Relaxed structures from a DFT study of the reaction RhCl* → Rh* + Cl* on Rh(211) precovered with 23.4 Si per nm²

They can include metastable forms and reference structures, such as a clean host or a free molecule. Learned potentials proposed many of the starting structures, and made any amorphous part.

A slab (Rh72Si25), relaxed in rev-vdW-DF2 with the first 36 atoms held:
97
Lattice="10.4379 0 0 -2.0876 10.227 0 0 0 27.5" pbc="T T F"
Rh 9.394 0.852 6
Rh 7.307 2.557 6
Rh 5.219 4.261 6
Rh 3.131 5.966 6
Rh 1.044 7.67 6
Rh -1.044 9.375 6
Rh 3.479 0 6.778
Rh 1.392 1.704 6.778
Rh -0.696 3.409 6.778
Rh 7.654 5.114 6.778
Rh 5.567 6.818 6.778
Rh 3.479 8.523 6.778
Rh 5.915 0.852 7.556
Rh 3.827 2.557 7.556
Rh 1.74 4.261 7.556
Rh -0.348 5.966 7.556
Rh 8.002 7.67 7.556
Rh 5.915 9.375 7.556
Rh 0 0 8.334
Rh 8.35 1.704 8.334
Rh 6.263 3.409 8.334
Rh 4.175 5.114 8.334
Rh 2.088 6.818 8.334
Rh 0 8.523 8.334
Rh 2.436 0.852 9.112
Rh 0.348 2.557 9.112
Rh 8.698 4.261 9.112
Rh 6.611 5.966 9.112
Rh 4.523 7.67 9.112
Rh 2.436 9.375 9.112
Rh 6.959 0 9.89
Rh 4.871 1.704 9.89
Rh 2.783 3.409 9.89
Rh 0.696 5.114 9.89
Rh -1.392 6.818 9.89
Rh 6.959 8.523 9.89
Rh 9.375 0.85 10.629
Rh 7.297 2.562 10.616
Rh 5.198 4.272 10.603
Rh 3.14 5.962 10.639
Rh -1.05 9.373 10.631
Rh 1.051 7.637 10.665
Rh 1.375 1.674 11.444
Rh 5.572 6.827 11.43
Rh 3.499 8.501 11.434
Rh 1.388 10.216 11.438
Rh 9.717 3.398 11.474
Rh 7.654 5.118 11.452
Rh 3.782 2.496 12.15
Rh 1.683 4.204 12.073
Rh 5.927 0.834 12.199
Rh -0.396 5.935 12.245
Rh 8.021 7.683 12.229
Rh 5.933 9.372 12.251
Rh 6.219 3.403 12.906
Rh 0.017 0.037 13.02
Rh 8.352 1.719 13.016
Rh 0.02 8.532 12.995
Rh 4.187 5.068 13.073
Rh 2.062 6.723 13.131
Rh 2.473 9.361 13.74
Rh 6.683 6.007 13.787
Rh 4.543 7.728 13.832
Rh 0.447 2.735 14.032
Rh 2.654 0.974 14.128
Rh 8.549 4.202 14.148
Si 2.198 4.525 14.23
Si 4.303 2.978 14.395
Si 6.919 2.453 14.844
Rh 6.854 0.07 14.903
Si -1.149 9.21 14.921
Si 9.175 0.758 14.974
Rh -0.978 6.76 14.967
Si 1.223 7.885 15.011
Rh 7.015 8.549 14.978
Si 4.837 5.874 15.214
Si 4.459 0.574 15.607
Si -0.115 4.446 15.591
Si 1.029 1.282 15.845
Si 7.483 5.952 16.012
Rh 2.499 3.064 16.082
Rh 1.781 5.854 16.09
Si 4.269 8.328 16.154
Rh 5.316 2.829 16.608
Si 7.899 3.662 16.701
Si 3.933 4.788 17.137
Si 6.726 0.848 17.233
Si 8.066 9.238 17.193
Si -0.438 7.355 17.277
Si 6.31 7.622 17.256
Si 9.264 1.307 17.401
Si 2.043 8.039 17.468
Si 4.478 0.176 17.933
Si 0.385 4.885 17.962
Si 0.932 2.517 18.156
Si 3.36 2.303 18.36
Si 2.477 5.966 18.578
